Relaxed structures: Fm-3m NaI(100) on Pm-3m CsAu(110)

6 cells of NaI(100) on 5 of CsAu(110), with [01-3] along [1-1-2]; the film is strained by +4.3% and −1.7% in the plane and −0.3% along its normal. The learned potential PET-MAD placed the film on the substrate, for up to three pairs of terminations. DFT then relaxed up to 6 Å on each side of the interface, with the rest of the substrate held and the rest of the film rigid, and the same atoms of each slab alone.

The interface (40 Au, 40 Cs, 36 I and 36 Na atoms), relaxed in r2SCAN+rVV10:
152
Lattice="-8.4195 5.9535 0 -4.2097 -11.907 0 0 0 53.76" pbc="T T F"
Cs -8.417 -8.929 6.76
Cs -4.208 -8.929 6.76
Cs -8.417 -2.976 6.76
Cs -4.208 -2.976 6.76
Cs -8.417 2.978 6.76
Au -10.528 -5.952 6.942
Au -6.318 -5.952 6.942
Au -2.108 -5.952 6.942
Au -6.318 0.001 6.942
Au -2.108 0.001 6.942
Au -6.319 -8.928 9.718
Au -10.528 -2.975 9.718
Au -6.319 -2.975 9.718
Au -2.109 -2.975 9.718
Au -6.319 2.978 9.718
Cs -8.42 -5.952 9.814
Cs -4.211 -5.952 9.814
Cs -8.42 0.001 9.814
Cs -4.211 0.001 9.814
Cs -0.001 0.001 9.814
Cs -4.21 -8.93 12.735
Au -10.524 -5.954 12.735
Au -6.315 -5.954 12.735
Au -2.105 -5.954 12.735
Cs -8.419 -2.977 12.735
Cs -4.21 -2.977 12.735
Au -6.315 0 12.735
Au -2.105 0 12.735
Cs -8.419 2.977 12.735
Cs -4.21 2.977 12.735
Au -6.315 -8.93 15.712
Cs -8.419 -5.954 15.712
Cs -4.21 -5.954 15.712
Au -10.524 -2.977 15.712
Au -6.315 -2.977 15.712
Au -2.105 -2.977 15.712
Cs -8.419 0 15.712
Cs -4.21 0 15.712
Cs 0 0 15.712
Au -6.315 2.977 15.712
Cs -4.21 -8.93 18.689
Au -10.524 -5.954 18.689
Au -6.315 -5.954 18.689
Au -2.105 -5.954 18.689
Cs -8.419 -2.977 18.689
Cs -4.21 -2.977 18.689
Au -6.315 0 18.689
Au -2.105 0 18.689
Cs -8.419 2.977 18.689
Cs -4.21 2.977 18.689
Au -6.315 -8.93 21.666
Cs -8.419 -5.954 21.666
Cs -4.21 -5.954 21.666
Au -10.524 -2.977 21.666
Au -6.315 -2.977 21.666
Au -2.105 -2.977 21.666
Cs -8.419 0 21.666
Cs -4.21 0 21.666
Cs 0 0 21.666
Au -6.315 2.977 21.666
Au -6.321 -5.959 24.629
Au -2.168 -5.968 24.58
Cs -8.43 -2.969 24.605
Cs -4.205 -2.975 24.597
Au -6.24 0.02 24.599
Cs -8.419 2.972 24.624
Cs -8.403 -8.924 24.689
Cs -4.202 -8.944 24.683
Au -10.52 -5.965 24.686
Au -2.098 0.003 24.664
Au -6.32 -2.865 27.431
Cs -8.419 0.017 27.373
Au -2.134 -3.083 27.519
Cs -8.388 -5.909 27.605
Cs -4.268 -5.933 27.585
Cs -4.149 0.008 27.637
Cs -8.415 5.904 27.631
Au -6.261 -8.939 27.714
Au -10.424 -2.957 27.71
Au -6.376 2.987 27.709
Na -9.409 -2.836 30.652
Na -7.16 3.078 30.704
I -10.407 -5.819 30.947
I -6.176 -3.968 30.965
I -1.966 -1.626 30.959
I -4.032 -7.652 31.061
I -8.273 0.129 31.07
I -4.114 2.045 31.059
Na -5.188 -10.529 31.206
Na -2.918 -4.606 31.171
Na -7.17 -6.965 31.272
Na -5.211 -0.989 31.293
Na -10.396 -5.793 34.209
Na -6.227 -3.844 34.213
I -9.325 -2.829 34.164
Na -1.906 -1.779 34.215
I -7.241 3.14 34.165
I -5.115 -10.705 34.28
Na -3.996 -7.744 34.253
I -7.241 -6.82 34.306
I -3.01 -4.743 34.262
I -5.128 -0.874 34.313
Na -8.293 0.157 34.265
Na -4.135 2.124 34.252
Na -5.122 -10.752 37.432
I -4.07 -7.775 37.432
Na -7.227 -6.783 37.432
I -10.385 -5.791 37.432
Na -3.017 -4.798 37.432
I -6.175 -3.806 37.432
Na -9.332 -2.814 37.432
I -1.965 -1.822 37.432
Na -5.122 -0.83 37.432
I -8.28 0.163 37.432
I -4.07 2.147 37.432
Na -7.227 3.139 37.432
I -5.122 -10.752 40.614
Na -4.07 -7.775 40.614
I -7.227 -6.783 40.614
Na -10.385 -5.791 40.614
I -3.017 -4.798 40.614
Na -6.175 -3.806 40.614
I -9.332 -2.814 40.614
Na -1.965 -1.822 40.614
I -5.122 -0.83 40.614
Na -8.28 0.163 40.614
Na -4.07 2.147 40.614
I -7.227 3.139 40.614
Na -5.103 -10.75 43.822
I -4.065 -7.776 43.757
Na -7.208 -6.781 43.822
I -10.38 -5.792 43.757
Na -2.998 -4.797 43.822
I -6.17 -3.807 43.757
Na -9.313 -2.812 43.822
I -1.96 -1.823 43.757
Na -5.103 -0.828 43.822
I -8.275 0.162 43.757
I -4.065 2.146 43.757
Na -7.208 3.141 43.822
Na -4.057 -7.775 46.847
Na -10.372 -5.79 46.847
Na -6.162 -3.806 46.847
Na -1.952 -1.822 46.847
Na -8.267 0.163 46.847
Na -4.057 2.147 46.847
I -5.111 -10.754 47.02
I -7.216 -6.785 47.02
I -3.006 -4.801 47.02
I -9.321 -2.816 47.02
I -5.111 -0.832 47.02
I -7.216 3.137 47.02

The strained slab of Fm-3m NaI(100) alone (36 I and 36 Na atoms), relaxed in r2SCAN+rVV10:
72
Lattice="-8.4195 5.9535 0 -4.2097 -11.907 0 0 0 30.24" pbc="T T F"
I -4.064 -7.774 7.123
I -10.378 -5.789 7.123
I -6.169 -3.805 7.123
I -1.959 -1.82 7.123
I -8.274 0.164 7.123
I -4.064 2.149 7.123
Na -5.115 -10.75 7.296
Na -7.22 -6.781 7.296
Na -3.01 -4.796 7.296
Na -9.325 -2.812 7.296
Na -5.115 -0.827 7.296
Na -7.22 3.142 7.296
Na -4.066 -7.773 10.323
Na -10.381 -5.788 10.323
Na -6.171 -3.804 10.323
Na -1.961 -1.819 10.323
Na -8.276 0.165 10.323
Na -4.066 2.15 10.323
I -5.121 -10.749 10.387
I -7.226 -6.78 10.387
I -3.016 -4.796 10.387
I -9.33 -2.811 10.387
I -5.121 -0.827 10.387
I -7.226 3.142 10.387
Na -5.125 -10.748 13.529
I -4.073 -7.771 13.529
Na -7.23 -6.779 13.529
I -10.387 -5.787 13.529
Na -3.02 -4.794 13.529
I -6.178 -3.802 13.529
Na -9.335 -2.81 13.529
I -1.968 -1.817 13.529
Na -5.125 -0.825 13.529
I -8.283 0.167 13.529
I -4.073 2.151 13.529
Na -7.23 3.144 13.529
I -5.125 -10.748 16.711
Na -4.073 -7.771 16.711
I -7.23 -6.779 16.711
Na -10.387 -5.787 16.711
I -3.02 -4.794 16.711
Na -6.178 -3.802 16.711
I -9.335 -2.81 16.711
Na -1.968 -1.817 16.711
I -5.125 -0.825 16.711
Na -8.283 0.167 16.711
Na -4.073 2.151 16.711
I -7.23 3.144 16.711
Na -5.106 -10.746 19.919
I -4.068 -7.772 19.854
Na -7.211 -6.777 19.919
I -10.383 -5.787 19.854
Na -3.001 -4.792 19.919
I -6.173 -3.803 19.854
Na -9.316 -2.808 19.919
I -1.963 -1.818 19.854
Na -5.106 -0.823 19.919
I -8.278 0.166 19.854
I -4.068 2.151 19.854
Na -7.211 3.146 19.919
Na -4.06 -7.771 22.944
Na -10.375 -5.786 22.944
Na -6.165 -3.802 22.944
Na -1.955 -1.817 22.944
Na -8.27 0.167 22.944
Na -4.06 2.152 22.944
I -5.114 -10.75 23.117
I -7.219 -6.781 23.117
I -3.009 -4.796 23.117
I -9.324 -2.812 23.117
I -5.114 -0.827 23.117
I -7.219 3.142 23.117
